Relaxed structures: Im-3m Cs(100) on Fd-3m YRh2(100)

4 cells of Cs(100) on 5 of YRh2(100), with [010] along [01-3]; the film is strained by −4.0% and −4.0% in the plane and +3.2% along its normal. The learned potential PET-MAD placed the film on the substrate, for up to three pairs of terminations. DFT then relaxed up to 6 Å on each side of the interface, with the rest of the substrate held and the rest of the film rigid, and the same atoms of each slab alone.

The interface (Cs16Rh70Y35), relaxed in r2SCAN+rVV10:
121
Lattice="5.2905 10.581 0 -10.581 5.2905 0 0 0 38.4" pbc="T T F"
Y 0.002 2.637 6.962
Y -5.288 7.928 6.962
Y 0.002 7.928 6.962
Y -5.288 13.218 6.962
Y 0.002 13.218 6.962
Rh -7.931 4.029 7.75
Rh -2.641 4.029 7.75
Rh -7.931 9.32 7.75
Rh -2.641 9.32 7.75
Rh 2.649 9.32 7.75
Rh -7.935 6.537 7.755
Rh -2.644 6.537 7.755
Rh 2.646 6.537 7.755
Rh -2.644 11.828 7.755
Rh 2.646 11.827 7.755
Y -5.295 5.283 8.822
Y -0.004 5.283 8.822
Y -5.295 10.573 8.822
Y -0.004 10.573 8.822
Y 5.286 10.573 8.822
Rh -3.966 2.642 9.533
Rh -1.339 2.642 9.544
Rh -9.257 7.932 9.533
Rh -6.629 7.932 9.544
Rh -3.966 7.932 9.533
Rh -1.339 7.932 9.544
Rh 1.324 7.932 9.533
Rh 3.952 7.932 9.544
Rh -3.966 13.223 9.533
Rh -1.338 13.223 9.544
Y -7.937 5.291 10.572
Y -2.646 5.291 10.572
Y 2.644 5.291 10.572
Y -2.646 10.582 10.572
Y 2.644 10.582 10.572
Rh 0.001 1.329 11.454
Rh -5.29 3.951 11.457
Rh 0.001 3.951 11.457
Rh -5.29 6.619 11.454
Rh 0.001 6.619 11.454
Rh -5.29 9.241 11.457
Rh 0.001 9.241 11.457
Rh -5.29 11.909 11.454
Rh 0.001 11.909 11.454
Rh -5.29 14.532 11.457
Y -2.645 2.645 12.405
Y -7.936 7.936 12.405
Y -2.645 7.936 12.405
Y 2.645 7.936 12.405
Y -2.645 13.226 12.405
Rh -9.258 5.29 13.34
Rh -6.613 5.29 13.34
Rh -3.968 5.29 13.34
Rh -1.323 5.29 13.34
Rh 1.323 5.29 13.34
Rh -6.613 10.581 13.34
Rh -3.968 10.581 13.34
Rh -1.323 10.581 13.34
Rh 1.323 10.581 13.34
Rh 3.968 10.581 13.34
Y 0.004 2.647 14.3
Y -5.289 7.939 14.303
Y 0 7.935 14.302
Y -5.292 13.222 14.303
Y -0.004 13.222 14.3
Rh -7.941 3.986 15.226
Rh -2.648 3.989 15.212
Rh -7.932 6.593 15.226
Rh -2.642 6.59 15.23
Rh 2.645 6.594 15.23
Rh -7.939 9.284 15.224
Rh -2.645 9.276 15.229
Rh 2.641 9.28 15.23
Rh -2.644 11.877 15.224
Rh 2.648 11.881 15.212
Y -5.294 5.292 16.168
Y 0.003 5.298 16.174
Y -5.292 10.581 16.182
Y -0.006 10.571 16.174
Y -5.289 15.868 16.169
Rh -3.964 2.642 17.037
Rh -1.33 2.646 17.039
Rh 1.326 2.652 17.055
Rh -3.969 7.937 17.063
Rh -1.331 7.929 17.071
Rh 1.326 7.942 17.07
Rh 3.965 7.936 17.065
Rh -6.626 7.95 17.059
Rh -3.959 13.21 17.06
Rh -1.329 13.218 17.055
Y -2.646 5.249 18.046
Y 2.644 10.619 18.046
Y -7.937 5.286 18.056
Y 2.642 5.318 18.071
Y -2.647 10.555 18.07
Rh -0.022 1.277 18.806
Rh -5.272 4.011 18.804
Rh -0.015 4.036 18.8
Rh -5.319 6.553 18.803
Rh -5.295 9.315 18.846
Rh -5.293 11.848 18.848
Rh 0.011 11.832 18.798
Rh -5.266 14.605 18.809
Rh -0.003 6.579 18.856
Rh -0.004 9.29 18.857
Cs -2.819 7.794 20.894
Cs -8.07 7.969 20.917
Cs 2.773 8.087 20.904
Cs -2.521 13.172 20.93
Cs -2.661 2.644 21.107
Cs -5.419 10.564 23.725
Cs -0.107 7.921 24.183
Cs -8.266 5.285 24.683
Cs 1.115 3.954 27.674
Cs -4.176 6.599 27.674
Cs 3.76 9.245 27.674
Cs -1.531 11.89 27.674
Cs -2.841 2.646 30.914
Cs -8.131 5.291 30.914
Cs -0.196 7.936 30.914
Cs -5.486 10.582 30.914

The strained slab of Im-3m Cs(100) alone (Cs16), relaxed in r2SCAN+rVV10:
16
Lattice="5.2905 10.581 0 -10.581 5.2905 0 0 0 23.04" pbc="T T F"
Cs 1.036 3.909 6.721
Cs 3.66 9.151 6.726
Cs -1.588 11.916 6.736
Cs -4.208 6.54 6.78
Cs -2.945 2.585 10.021
Cs -8.233 5.294 10.026
Cs -0.283 7.865 10.023
Cs -5.542 10.536 10.007
Cs 1.03 3.945 13.079
Cs -4.26 6.59 13.079
Cs 3.676 9.235 13.079
Cs -1.615 11.88 13.079
Cs -2.925 2.637 16.319
Cs -8.216 5.282 16.319
Cs -0.28 7.927 16.319
Cs -5.57 10.572 16.319

The interface (Cs16Rh70Y35), relaxed in r2SCAN+rVV10:
121
Lattice="5.2905 10.581 0 -10.581 5.2905 0 0 0 38.4" pbc="T T F"
Rh -7.935 3.995 6.979
Rh -2.644 3.994 6.979
Rh -7.935 6.574 6.979
Rh -2.645 6.574 6.979
Rh 2.646 6.574 6.979
Rh -7.935 9.285 6.979
Rh -2.644 9.285 6.979
Rh 2.646 9.285 6.979
Rh -2.645 11.865 6.979
Rh 2.646 11.865 6.979
Y -0.005 0.002 7.584
Y -5.295 5.292 7.584
Y -0.005 5.292 7.584
Y -5.295 10.583 7.584
Y -0.005 10.583 7.584
Rh -3.996 2.643 8.701
Rh -1.298 2.645 8.707
Rh 1.294 2.643 8.701
Rh -6.589 7.935 8.707
Rh -3.996 7.934 8.701
Rh -1.298 7.936 8.707
Rh 1.294 7.934 8.701
Rh -6.589 13.226 8.707
Rh -3.996 13.224 8.701
Rh -1.298 13.226 8.707
Y -7.937 5.29 9.582
Y -2.646 5.29 9.582
Y 2.644 5.29 9.582
Y -2.646 10.581 9.582
Y 2.644 10.581 9.582
Rh -0.002 1.293 10.538
Rh -5.29 3.995 10.537
Rh 0.001 3.995 10.537
Rh -5.292 6.584 10.538
Rh -0.002 6.584 10.538
Rh -5.29 9.285 10.537
Rh 0.001 9.285 10.537
Rh -5.292 11.874 10.538
Rh -0.002 11.874 10.538
Rh -5.29 14.576 10.537
Y -2.646 2.646 11.453
Y -7.937 7.936 11.453
Y -2.646 7.936 11.453
Y 2.644 7.936 11.453
Y -2.646 13.226 11.453
Rh -9.258 5.29 12.426
Rh -6.613 5.29 12.426
Rh -3.968 5.29 12.426
Rh -1.323 5.29 12.426
Rh 1.323 5.29 12.426
Rh -6.613 10.581 12.426
Rh -3.968 10.581 12.426
Rh -1.323 10.581 12.426
Rh 1.323 10.581 12.426
Rh 3.968 10.581 12.426
Y -5.29 2.645 13.361
Y 0 2.645 13.361
Y -5.29 7.936 13.361
Y 0 7.936 13.361
Y -5.29 13.226 13.361
Rh -2.645 1.324 14.297
Rh -2.65 3.967 14.3
Rh -7.935 6.613 14.299
Rh -2.641 6.613 14.3
Rh 2.645 6.616 14.3
Rh -7.936 9.258 14.299
Rh -2.645 9.257 14.297
Rh 2.643 9.259 14.297
Rh -2.643 11.902 14.296
Rh -2.644 14.545 14.3
Y 0 0.001 15.186
Y -5.291 5.288 15.189
Y 0.001 5.293 15.189
Y -5.291 10.58 15.186
Y 0 10.581 15.197
Rh -3.978 2.636 16.207
Rh 1.312 2.642 16.204
Rh -1.32 2.651 16.208
Rh -6.604 7.937 16.204
Rh -3.971 7.929 16.206
Rh -1.313 7.944 16.208
Rh 1.319 7.941 16.211
Rh -6.606 13.234 16.203
Rh -3.976 13.217 16.202
Rh -1.321 13.219 16.212
Y -7.937 5.288 16.958
Y -2.645 5.289 16.96
Y 2.646 5.29 16.958
Y -2.648 10.575 16.96
Y 2.648 10.585 16.961
Rh -0.01 1.258 18.003
Rh -5.294 4.037 18.008
Rh 0.001 4.025 18.01
Rh 0.003 6.541 18.007
Rh -5.291 6.553 18.009
Rh -5.281 9.32 18.004
Rh 0.002 9.323 18.037
Rh -5.306 11.837 18.004
Rh -0.002 11.835 18.036
Rh -5.275 14.612 18.006
Y -2.707 2.641 18.803
Y -7.936 7.934 18.804
Y -2.59 7.937 18.803
Y 2.644 7.939 18.803
Y -2.647 13.221 18.803
Cs -0.07 0.106 21.273
Cs -5.385 5.254 21.292
Cs 0.09 5.322 21.291
Cs -5.223 10.474 21.273
Cs 0.001 10.577 21.509
Cs -7.94 7.927 24.923
Cs -2.656 5.266 25.184
Cs -5.294 13.215 25.172
Cs -1.33 1.307 28.318
Cs -6.62 3.953 28.318
Cs 1.315 6.598 28.318
Cs -3.975 9.243 28.318
Cs -2.64 5.29 31.557
Cs -7.931 7.935 31.557
Cs 0.005 10.58 31.557
Cs -5.285 13.225 31.557
